Relaxed structures from a DFT study of these cases:
- Mg on Ga's site with added H near the interface of amorphous Al2O3 on amorphous InGaZnO4
- Mg on Ga's site near the interface of amorphous Al2O3 on amorphous InGaZnO4

They can include metastable forms and reference structures, such as a clean host or a free molecule. Learned potentials proposed many of the starting structures, and made any amorphous part.

A periodic cell (Al52Ga19HIn20MgO158Zn20), relaxed in r2SCAN:
271
Lattice="11 0 0 0 11 0 0 0 25.6374" pbc="T T T"
O 7.574 9.475 0.218
O 0.281 9.911 0.236
Ga 8.302 3.748 0.303
In 2.575 3.945 0.486
Zn 6.941 0.245 0.675
Zn 3.55 0.537 0.679
O 5.719 7.182 0.665
In 9.414 9.085 1.04
Ga 5.696 5.295 1.075
O 8.975 5.321 1.093
In 3.588 7.512 1.073
O 1.395 7.715 1.127
O 5.842 3.223 1.173
In 10.952 6.139 1.161
O 3.841 5.384 1.307
O 3.086 2.2 1.643
O 9.083 2.656 1.599
Zn 10.986 2.888 1.624
O 3.351 9.81 1.6
O 0.412 0.967 1.732
Zn 1.473 9.638 1.831
O 0.934 4.461 2.172
O 5.833 0.287 2.354
O 9.64 7.54 2.527
O 8.8 10.596 2.455
Ga 5.807 2.119 2.577
O 6.404 5.545 2.866
Zn 8.453 5.809 2.951
Ga 10.373 0.3 3.078
O 4.314 7.691 3.083
Ga 2.848 2.02 3.436
Zn 8.864 2.877 3.498
O 0.403 9.726 3.482
In 4.274 9.873 3.498
O 1.053 6.715 3.683
O 7.171 2.099 3.825
O 4.602 2.684 3.898
Zn 5.009 4.692 3.98
Ga 1.336 4.876 3.955
Ga 10.736 7.98 3.956
In 7.381 10.915 4.112
O 2.908 0.361 4.169
O 9.384 4.548 4.246
Zn 2.877 7.115 4.244
In 6.046 7.316 4.297
O 1.65 3.014 4.374
O 10.117 1.471 4.473
O 3.218 5.191 4.548
O 6.037 9.377 4.45
O 7.941 6.883 5.01
Zn 1.593 10.173 5.03
O 2.95 8.82 5.107
Ga 5.727 2.43 5.505
O 8.759 10.072 5.481
Zn 0.107 2.979 5.649
O 6.193 4.234 5.551
O 10.668 8.142 5.753
O 6.55 0.87 5.905
O 0.859 4.93 5.881
In 8.339 4.981 5.972
O 5.058 6.831 6.13
In 2.782 4.04 6.333
In 9.764 0.566 6.475
O 4.141 2.372 6.598
In 8.688 8.24 6.595
Zn 0.328 6.566 6.731
O 0.819 10.765 6.714
In 3.851 8.292 6.934
O 9.697 2.662 6.995
Zn 2.709 0.927 7.057
O 1.488 2.542 7.16
O 4.092 10.402 7.24
Zn 5.74 5.437 7.349
O 9.46 6.303 7.37
O 1.74 7.711 7.621
In 6.376 10.814 7.632
O 7.465 4.495 7.817
O 7.044 8.789 7.781
Ga 0.802 9.323 7.898
O 3.986 4.561 8.007
O 8.446 0.435 8.135
In 8.104 2.587 8.524
Ga 4.407 2.656 8.543
O 6.104 1.936 8.6
O 10.104 9.055 8.609
In 0.293 3.031 8.817
Zn 8.65 5.517 9.027
O 4.171 8.354 9.047
O 3.291 1.168 9.072
Ga 3.868 10.254 9.15
O 5.828 6.118 9.332
O 1.936 9.786 9.351
O 10.979 1.101 9.534
O 9.504 3.808 9.641
Zn 2.225 7.707 9.646
O 5.677 10.49 9.65
In 6.323 8.16 9.657
Ga 4.278 5.261 9.783
O 1.756 3.885 10.018
In 9.362 10.942 9.996
Ga 9.981 7.924 10.138
Zn 1.673 0.524 10.174
O 8.348 7.037 10.2
O 4.507 3.456 10.307
O 0.484 6.948 10.38
Zn 6.141 1.244 10.518
O 8.085 1.536 10.566
O 3.155 6.364 10.716
Ga 2.955 3.032 11.273
O 9.767 9.384 11.301
In 1.217 5.322 11.551
O 2.205 1.439 11.734
In 9.225 2.844 11.745
O 6.001 8.734 11.671
Mg 4.293 7.607 11.825
O 3.34 9.428 11.88
Zn 7.639 6.263 11.969
O 5.241 1.242 12.193
O 10.966 3.761 12.272
O 8.116 4.492 12.375
Zn 5.023 10.333 12.384
O 2.979 4.333 12.544
O 10.143 1.092 12.739
O 5.762 6.483 12.71
Ga 0.954 1.28 13.066
Ga 9.739 8.927 13.109
O 8.315 7.728 13.218
Zn 4.583 5.013 13.309
Ga 2.221 9.183 13.297
H 2.662 6.474 13.423
O 0.521 8.283 13.43
O 3.183 7.29 13.476
Ga 6.513 8.156 13.562
Ga 5.952 2.02 13.663
O 0.775 5.639 13.667
O 7.812 2.169 13.762
O 5.904 3.813 13.998
O 6.169 9.983 14.035
O 1.486 10.774 13.959
Al 0.112 4.045 14.074
Al 7.768 4.061 14.055
O 1.039 2.559 14.32
O 9.502 9.941 14.601
Al 0.639 7.013 14.694
In 9.311 1.048 14.778
O 9.468 3.851 14.818
O 7.464 5.555 15.068
O 3.097 9.196 15.051
O 5.318 1.394 15.324
O 4.096 5.685 15.342
O 5.683 7.575 15.317
Al 3.666 7.507 15.405
O 10.184 7.221 15.616
Al 6.167 10.834 15.583
Al 1.956 10.41 15.68
Al 5.806 5.69 15.827
O 1.975 6.795 15.785
O 3.079 3.381 15.861
Al 1.421 2.519 16.077
O 0.677 4.274 16.085
Al 2.474 5.04 16.088
Al 8.621 6.485 16.074
Al 9.808 8.969 16.062
O 7.791 0.281 16.18
O 2.241 0.986 16.312
O 10.537 1.875 16.431
Al 4.61 2.72 16.385
O 8.187 8.236 16.402
O 0.463 9.631 16.382
Al 9.823 3.575 16.648
O 5.737 4.079 16.759
O 5.515 9.751 16.808
Al 6.498 8.208 16.924
O 8.072 2.795 17.204
O 8.938 5.134 17.209
O 3.941 7.665 17.33
O 6.662 6.358 17.386
Al 7.275 4.315 17.606
Al 7.88 1.13 17.732
O 2.717 10.14 17.676
O 4.307 1.899 17.911
O 2.52 5.203 17.866
Al 4.191 9.311 17.871
Al 2.635 1.048 18.138
O 1.534 2.569 18.063
Al 0.968 9.567 18.095
Al 2.713 6.866 18.352
O 10.316 3.498 18.489
Al 10.88 1.78 18.64
Al 1.149 4.297 18.637
O 1.362 7.941 18.597
O 10.178 9.085 18.58
O 6.494 0.523 18.657
O 9.314 0.799 18.722
O 6.719 8.487 18.718
O 0.866 0.196 18.833
O 0.112 5.738 18.907
Al 7.196 6.777 19.145
Al 9.447 5.03 19.208
O 7.464 4.708 19.331
O 8.931 6.819 19.348
Al 10.678 7.429 19.293
Al 5.121 1.5 19.463
O 4.543 9.344 19.649
Al 9.467 10.304 19.654
Al 6.38 9.963 19.789
O 3.334 0.881 19.883
O 3.456 6.732 19.957
O 1.876 4.233 20.346
O 0.436 1.91 20.449
O 5.949 6.375 20.353
O 5.978 2.79 20.458
O 7.986 10.168 20.517
Al 0.967 0.195 20.72
Al 4.844 7.753 20.744
Al 6.158 4.61 20.777
O 5.562 0.343 20.885
O 9.767 4.692 20.944
O 2.061 9.756 20.859
O 0.093 7.471 21.021
Al 3.753 10.471 20.952
Al 2.948 5.463 21.062
O 10.432 10.376 21.088
Al 1.297 2.99 21.475
O 6.198 8.764 21.472
O 4.378 4.566 21.641
Al 6.592 1.647 21.814
Al 0.054 5.769 21.811
Al 1.661 8.163 21.774
O 3.611 8.235 22.012
Al 7.588 9.604 22.141
O 8.26 2.328 22.249
O 1.823 6.271 22.159
O 7.186 4.842 22.301
Al 8.866 4.177 22.385
O 0.995 0.468 22.54
O 2.693 2.446 22.498
O 0.442 3.968 22.637
O 3.865 10.924 22.767
Al 4.144 3.359 22.913
Al 10.605 10.236 22.872
O 6.989 0.094 23.015
O 9.06 9.069 22.996
O 5.609 2.384 23.131
O 9.79 5.923 23.099
Al 2.468 0.848 23.309
O 0.768 8.855 23.278
O 5.028 6.433 23.623
Al 4.149 7.904 23.635
Al 6.582 5.75 23.706
Al 5.349 10.823 23.746
Al 9.284 7.451 23.76
Al 8.695 1.708 23.869
O 9.995 0.524 24.193
O 9.311 3.529 24.203
O 7.585 7.155 24.193
Al 0.096 3.938 24.327
O 5.362 9.118 24.257
O 4.06 3.47 24.683
O 2.835 8.049 24.769
O 2.149 0.532 24.971
Al 5.713 2.638 25.021
Al 1.05 8.392 25.01
O 6.698 4.6 25.097
O 5.196 0.804 25.235
O 7.499 1.946 25.183
O 0.995 5.149 25.212
O 10.271 7.659 25.228
Al 6.563 8.212 25.199
O 0.588 2.577 25.338
Al 0.442 0.743 25.497

A periodic cell (Al52Ga19HIn20MgO158Zn20), relaxed in r2SCAN:
271
Lattice="11 0 0 0 11 0 0 0 25.6374" pbc="T T T"
O 7.585 9.479 0.223
O 0.289 9.914 0.249
Ga 8.303 3.752 0.316
In 2.575 3.939 0.497
Zn 6.943 0.248 0.665
Zn 3.557 0.526 0.669
O 5.709 7.19 0.673
Ga 5.697 5.299 1.079
O 8.968 5.329 1.1
In 3.572 7.5 1.092
O 1.388 7.712 1.137
In 9.419 9.081 1.063
O 5.855 3.216 1.18
In 10.95 6.136 1.167
O 3.843 5.375 1.318
O 3.082 2.189 1.632
O 9.084 2.659 1.61
Zn 10.989 2.885 1.646
O 3.356 9.795 1.582
O 0.412 0.964 1.749
Zn 1.479 9.632 1.853
O 0.929 4.467 2.189
O 5.837 0.272 2.338
O 9.658 7.531 2.546
O 8.818 10.583 2.478
Ga 5.818 2.099 2.578
O 6.39 5.54 2.869
Zn 8.447 5.807 2.962
Ga 10.391 0.282 3.107
O 4.273 7.679 3.108
Ga 2.844 1.997 3.427
Zn 8.858 2.855 3.513
O 0.425 9.712 3.519
In 4.285 9.855 3.483
O 1.079 6.713 3.735
O 7.17 2.061 3.841
O 4.596 2.65 3.887
Zn 4.978 4.662 3.959
Ga 1.345 4.864 3.979
Ga 10.751 7.967 3.985
O 2.901 0.321 4.118
In 7.388 10.896 4.136
O 9.352 4.535 4.253
In 6.017 7.295 4.301
O 1.646 2.987 4.364
Zn 2.89 7.111 4.355
O 6.045 9.357 4.431
O 10.114 1.449 4.503
O 3.208 5.165 4.576
O 7.914 6.867 5.01
Zn 1.635 10.169 5.067
O 2.998 8.826 5.202
Ga 5.693 2.384 5.514
O 6.15 4.199 5.523
O 8.779 10.035 5.476
Zn 0.132 2.912 5.659
O 10.646 8.088 5.787
O 6.536 0.833 5.942
O 0.841 4.874 5.904
In 8.285 4.962 5.961
O 5.034 6.82 6.136
In 2.786 3.988 6.371
In 9.769 0.509 6.504
O 4.121 2.263 6.595
In 8.652 8.215 6.597
Zn 0.269 6.499 6.745
O 0.826 10.715 6.749
O 9.723 2.599 7.039
In 3.895 8.271 7.037
Zn 2.727 0.868 7.206
O 1.488 2.483 7.191
Zn 5.644 5.34 7.304
O 9.379 6.274 7.402
O 4.094 10.332 7.477
O 1.735 7.645 7.647
In 6.285 10.807 7.702
O 7.429 4.361 7.762
O 7.021 8.799 7.798
Ga 0.816 9.274 7.931
O 4.005 4.475 8.003
O 8.409 0.392 8.142
In 8.072 2.521 8.529
Ga 4.382 2.688 8.56
O 10.1 9.027 8.62
O 6.051 1.877 8.655
In 0.182 3.003 8.767
Zn 8.454 5.498 9.027
O 3.31 1.177 9.174
O 6.063 6.111 9.162
O 4.194 8.234 9.2
O 1.897 9.734 9.406
O 10.94 1.085 9.549
Ga 3.836 10.117 9.462
Zn 2.219 7.474 9.581
O 9.407 3.798 9.691
In 6.398 8.16 9.7
O 5.714 10.377 9.816
O 1.542 3.969 9.996
In 9.338 10.908 9.989
Ga 9.976 7.923 10.147
Zn 1.654 0.531 10.159
Ga 4.935 5.256 10.295
O 8.349 7.05 10.253
O 4.513 3.441 10.384
O 0.46 6.902 10.391
Zn 6.063 1.251 10.549
O 8.024 1.469 10.575
O 3.314 6.265 10.648
Ga 2.809 3.151 11.143
O 9.749 9.374 11.313
H 3.007 5.638 11.403
In 0.716 5.203 11.563
O 2.138 1.553 11.69
O 3.45 9.571 11.665
In 9.086 2.758 11.791
Mg 4.33 7.638 11.789
O 5.563 5.935 11.937
O 6.079 8.568 11.924
Zn 7.59 6.311 12.028
O 5.205 1.244 12.232
O 10.888 3.506 12.364
O 2.766 4.54 12.376
O 8.197 4.558 12.425
Zn 5.113 10.332 12.394
O 10.08 0.983 12.777
Ga 0.896 1.305 13.009
Ga 9.839 9 13.136
Ga 2.384 9.153 13.208
O 8.388 7.751 13.278
Zn 4.389 5.048 13.352
O 3.34 7.477 13.399
O 0.589 8.313 13.357
O 0.345 5.621 13.605
Ga 5.9 2.072 13.666
O 7.765 2.192 13.717
Ga 6.749 8.46 13.741
O 1.572 10.774 13.807
O 5.854 3.882 13.961
Al 7.737 4.074 14.057
O 6.302 10.215 14.07
Al 0.025 3.976 14.164
O 0.987 2.493 14.363
Al 0.636 7.012 14.572
O 9.521 9.946 14.665
In 9.299 1.072 14.802
O 9.391 3.734 14.894
O 7.489 5.595 15.034
O 3.162 9.298 15.068
Al 3.651 7.558 15.216
O 5.784 7.633 15.204
O 4.147 5.74 15.274
O 5.322 1.481 15.361
Al 1.959 10.482 15.543
O 1.993 6.778 15.617
O 10.263 7.271 15.636
Al 6.189 10.957 15.663
O 3.085 3.431 15.813
Al 5.838 5.741 15.802
O 0.673 4.289 16.025
Al 2.473 5.085 16.042
Al 8.693 6.515 16.016
Al 1.43 2.536 16.095
Al 9.88 8.991 16.15
O 7.819 0.366 16.227
O 2.267 1.003 16.299
O 0.542 9.695 16.342
Al 4.608 2.791 16.399
O 8.22 8.244 16.379
O 10.54 1.884 16.518
Al 9.776 3.563 16.705
O 5.75 4.136 16.737
O 5.56 9.769 16.788
Al 6.541 8.234 16.917
O 8.935 5.174 17.19
O 8.057 2.846 17.284
O 3.954 7.686 17.259
O 6.635 6.401 17.374
Al 7.266 4.385 17.616
Al 7.891 1.181 17.792
O 2.511 5.251 17.816
Al 4.222 9.319 17.838
O 2.786 10.207 17.756
O 4.315 1.973 17.923
O 1.561 2.609 18.046
Al 1.054 9.621 18.047
Al 2.664 1.071 18.137
Al 2.752 6.904 18.323
O 10.333 3.539 18.501
O 1.386 7.977 18.542
O 10.186 9.12 18.461
Al 10.893 1.803 18.616
Al 1.166 4.332 18.633
O 6.482 0.55 18.651
O 6.749 8.52 18.706
O 0.874 0.224 18.819
O 9.322 0.833 18.759
O 0.128 5.774 18.88
Al 7.211 6.813 19.148
Al 9.464 5.08 19.206
Al 10.71 7.467 19.245
O 7.473 4.78 19.332
O 8.954 6.87 19.327
Al 5.128 1.545 19.472
O 4.569 9.36 19.639
Al 9.491 10.305 19.624
Al 6.39 9.987 19.789
O 3.351 0.934 19.892
O 3.467 6.755 19.936
O 1.888 4.262 20.335
O 0.455 1.934 20.432
O 5.959 6.416 20.36
O 6.005 2.828 20.455
O 8.009 10.175 20.498
Al 0.98 0.216 20.703
Al 4.85 7.787 20.746
Al 6.167 4.65 20.791
O 2.088 9.782 20.848
O 5.58 0.377 20.881
O 9.777 4.735 20.934
Al 3.772 10.509 20.934
O 0.123 7.509 20.979
Al 2.957 5.494 21.055
O 10.461 10.36 21.057
Al 1.302 3.015 21.468
O 6.206 8.8 21.47
O 4.384 4.592 21.637
Al 6.608 1.68 21.82
Al 0.057 5.813 21.798
Al 1.677 8.193 21.767
O 3.616 8.232 22.017
O 1.822 6.292 22.149
Al 7.604 9.63 22.131
O 8.279 2.353 22.25
O 7.203 4.868 22.305
Al 8.891 4.209 22.389
O 0.999 0.486 22.521
O 2.695 2.473 22.499
O 0.428 3.98 22.632
O 3.874 10.944 22.754
Al 4.148 3.385 22.917
Al 10.617 10.249 22.857
O 6.997 0.113 23.008
O 9.07 9.088 22.986
O 5.62 2.418 23.127
O 9.793 5.961 23.081
Al 2.47 0.864 23.3
O 0.777 8.87 23.274
O 5.034 6.436 23.628
Al 4.149 7.904 23.645
Al 6.591 5.761 23.718
Al 5.356 10.828 23.735
Al 9.282 7.476 23.767
Al 8.714 1.729 23.871
O 10.008 0.535 24.185
O 9.32 3.553 24.21
O 7.587 7.169 24.203
Al 0.109 3.934 24.331
O 5.362 9.125 24.257
O 4.064 3.48 24.687
O 2.83 8.04 24.774
O 2.151 0.534 24.96
Al 5.718 2.648 25.022
Al 1.05 8.399 25.015
O 6.699 4.607 25.104
O 5.202 0.813 25.221
O 7.51 1.955 25.178
O 1 5.148 25.218
O 10.272 7.669 25.231
Al 6.559 8.223 25.211
O 0.589 2.576 25.35
Al 0.449 0.742 25.509

A periodic cell (Al52Ga19HIn20MgO158Zn20), relaxed in r2SCAN:
271
Lattice="11 0 0 0 11 0 0 0 25.6374" pbc="T T T"
O 7.59 9.479 0.243
Ga 8.291 3.724 0.314
O 0.284 9.915 0.256
In 2.579 3.942 0.503
Zn 6.894 0.233 0.649
Zn 3.573 0.523 0.685
O 5.719 7.181 0.651
Ga 5.705 5.297 1.077
O 8.985 5.303 1.062
In 10.959 6.133 1.135
In 3.595 7.516 1.084
O 1.403 7.709 1.12
In 9.424 9.088 1.087
O 5.878 3.221 1.178
O 3.851 5.385 1.317
O 3.092 2.189 1.635
O 9.067 2.643 1.625
O 3.36 9.792 1.598
Zn 10.97 2.881 1.65
O 0.409 0.963 1.763
Zn 1.488 9.627 1.842
O 0.928 4.461 2.162
O 5.763 0.277 2.279
O 9.674 7.497 2.524
Ga 5.824 2.083 2.562
O 8.851 10.529 2.585
O 6.432 5.553 2.86
Zn 8.476 5.755 2.921
O 4.369 7.71 3.086
Ga 10.427 0.285 3.151
Ga 2.88 1.996 3.433
Zn 8.867 2.819 3.54
O 0.451 9.694 3.506
In 4.348 9.892 3.475
O 1.133 6.714 3.68
O 7.171 2.013 3.831
O 4.63 2.669 3.875
Ga 1.373 4.868 3.938
Ga 10.778 7.932 3.948
Zn 5.038 4.68 3.978
O 2.941 0.339 4.185
O 9.344 4.522 4.247
O 1.665 2.996 4.335
Zn 2.952 7.108 4.279
In 6.112 7.337 4.281
In 7.523 10.91 4.289
O 6.116 9.408 4.446
O 10.111 1.435 4.544
O 3.243 5.173 4.531
Zn 1.645 10.097 5.042
O 7.979 6.923 5.053
O 3.055 8.81 5.148
Ga 5.761 2.388 5.487
O 6.216 4.197 5.522
Zn 0.101 2.902 5.601
O 10.703 8.089 5.736
O 8.85 10.117 5.728
O 0.848 4.883 5.849
O 6.668 0.907 6.022
In 8.296 4.998 5.962
O 5.117 6.791 6.096
In 2.788 4.003 6.303
O 4.146 2.299 6.514
Zn 0.323 6.516 6.693
In 8.757 8.232 6.691
In 9.911 0.505 6.826
O 0.973 10.683 6.777
In 4.012 8.281 6.941
Zn 2.765 0.899 6.972
O 9.711 2.631 7.049
O 1.478 2.503 7.113
O 4.25 10.377 7.28
Zn 5.655 5.361 7.364
O 9.459 6.255 7.389
O 1.834 7.637 7.585
O 7.439 4.447 7.801
In 6.45 10.827 7.755
O 7.036 8.789 7.854
O 3.969 4.491 7.962
Ga 0.927 9.242 7.977
O 8.444 0.399 8.393
In 8.07 2.571 8.526
Ga 4.378 2.715 8.467
O 10.198 8.905 8.504
O 6.052 1.908 8.596
In 0.237 3.107 8.716
O 3.314 1.19 8.999
Zn 8.545 5.536 9.02
O 4.197 8.319 9.089
Ga 3.898 10.252 9.135
O 10.882 1.069 9.243
O 5.907 6.086 9.252
Zn 2.306 7.228 9.418
O 2.009 9.829 9.428
O 9.472 3.853 9.639
In 6.314 8.112 9.7
Zn 1.605 0.703 9.891
O 5.613 10.474 9.913
O 1.676 3.82 10.012
Ga 10.008 7.898 10.081
O 8.326 7.064 10.227
O 0.49 6.868 10.348
In 9.378 0.185 10.391
O 4.552 3.353 10.351
Ga 4.747 5.229 10.374
Zn 5.979 1.505 10.546
O 7.935 1.735 10.638
O 3.159 6.197 10.721
H 2.624 9.617 11.06
Ga 2.896 2.97 11.196
O 9.754 9.338 11.266
O 2.162 1.341 11.603
In 1.239 5.286 11.612
In 9.193 3.013 11.685
O 3.241 9.405 11.792
Mg 4.187 7.454 11.894
O 5.889 8.518 11.934
O 5.49 5.87 12.003
Zn 7.504 6.309 11.983
Zn 5.183 10.335 12.134
O 5.167 1.234 12.255
O 0.016 3.607 12.294
O 10.11 0.979 12.364
O 8.174 4.613 12.465
O 2.85 4.136 12.588
Ga 0.891 1.204 12.913
Ga 9.767 8.912 13.071
O 8.268 7.765 13.229
Zn 4.397 4.879 13.396
O 0.496 8.241 13.417
Ga 2.251 9.047 13.39
O 3.225 7.413 13.514
O 0.569 5.576 13.632
Ga 5.954 1.985 13.698
O 7.825 2.152 13.742
Ga 6.634 8.45 13.744
O 1.486 10.719 13.861
O 5.899 3.794 14.009
Al 0.055 3.955 14.093
Al 7.744 4.057 14.078
O 6.27 10.215 14.052
O 0.744 2.305 14.355
O 9.511 9.994 14.534
Al 0.621 6.946 14.644
In 9.327 1.103 14.806
O 9.411 3.77 14.867
O 7.449 5.578 15.05
O 5.721 7.612 15.221
O 3.072 9.246 15.156
O 4.112 5.686 15.308
Al 3.61 7.505 15.304
O 5.338 1.448 15.395
O 10.178 7.245 15.596
Al 1.889 10.455 15.617
O 1.947 6.753 15.748
Al 6.195 10.92 15.669
O 3.046 3.365 15.781
Al 5.807 5.713 15.823
O 0.669 4.228 15.985
Al 9.807 9 16.004
Al 1.373 2.488 16.075
Al 2.449 5.026 16.051
Al 8.615 6.508 16.06
O 7.841 0.305 16.229
O 2.227 0.984 16.31
O 8.174 8.28 16.34
Al 4.582 2.759 16.402
O 0.426 9.693 16.377
O 10.499 1.865 16.544
Al 9.775 3.566 16.69
O 5.713 4.121 16.777
O 5.515 9.754 16.792
Al 6.503 8.233 16.928
O 8.043 2.816 17.246
O 8.92 5.152 17.194
O 3.948 7.653 17.283
O 6.66 6.404 17.36
Al 7.255 4.34 17.622
O 2.711 10.171 17.742
Al 7.883 1.153 17.784
O 2.502 5.191 17.83
Al 4.166 9.306 17.836
O 4.273 1.945 17.926
O 1.525 2.588 18.05
Al 0.966 9.592 18.091
Al 2.617 1.052 18.152
Al 2.713 6.862 18.314
O 10.309 3.528 18.501
O 1.361 7.945 18.542
O 6.463 0.537 18.641
Al 10.863 1.794 18.637
O 10.19 9.107 18.604
Al 1.155 4.301 18.665
O 6.74 8.509 18.71
O 0.846 0.22 18.837
O 9.294 0.83 18.786
O 0.122 5.75 18.905
Al 9.452 5.057 19.219
Al 7.201 6.8 19.15
O 7.46 4.753 19.331
O 8.939 6.841 19.328
Al 10.693 7.448 19.282
Al 5.101 1.523 19.469
O 4.542 9.347 19.628
Al 9.467 10.315 19.676
Al 6.366 9.975 19.789
O 3.32 0.905 19.897
O 3.443 6.737 19.931
O 5.939 6.397 20.343
O 0.438 1.934 20.447
O 5.984 2.81 20.446
O 1.886 4.239 20.352
O 7.975 10.176 20.515
Al 0.96 0.216 20.725
Al 4.83 7.769 20.732
Al 6.149 4.632 20.786
O 5.554 0.36 20.877
O 9.765 4.716 20.948
O 2.05 9.766 20.851
Al 3.741 10.479 20.941
O 0.102 7.484 21.012
Al 2.948 5.482 21.061
O 10.427 10.398 21.107
Al 1.3 2.998 21.488
O 6.186 8.78 21.463
O 4.377 4.582 21.635
Al 6.594 1.664 21.812
Al 0.053 5.787 21.821
Al 1.657 8.18 21.778
O 3.605 8.24 22.006
Al 7.582 9.611 22.139
O 8.263 2.339 22.245
O 1.822 6.283 22.16
O 7.189 4.861 22.297
Al 8.87 4.191 22.393
O 1 0.488 22.541
O 2.696 2.463 22.513
O 0.433 3.976 22.64
O 3.858 10.927 22.755
Al 4.144 3.382 22.921
Al 10.604 10.253 22.886
O 6.983 0.105 23.002
O 9.054 9.079 22.997
O 5.614 2.414 23.119
O 9.788 5.942 23.101
Al 2.471 0.859 23.319
O 0.767 8.87 23.283
O 5.028 6.439 23.601
Al 4.153 7.911 23.632
Al 6.583 5.76 23.71
Al 5.345 10.826 23.725
Al 9.282 7.467 23.771
Al 8.705 1.717 23.866
O 9.998 0.528 24.198
O 9.314 3.531 24.202
O 7.584 7.165 24.198
Al 0.1 3.926 24.335
O 5.375 9.125 24.251
O 4.065 3.485 24.69
O 2.842 8.059 24.767
O 2.152 0.532 24.98
Al 5.719 2.655 25.014
Al 1.056 8.402 25.016
O 6.693 4.599 25.088
O 5.189 0.819 25.2
O 7.502 1.946 25.174
O 1.012 5.142 25.2
O 10.271 7.673 25.235
Al 6.573 8.225 25.208
O 0.577 2.572 25.358
Al 0.449 0.743 25.524
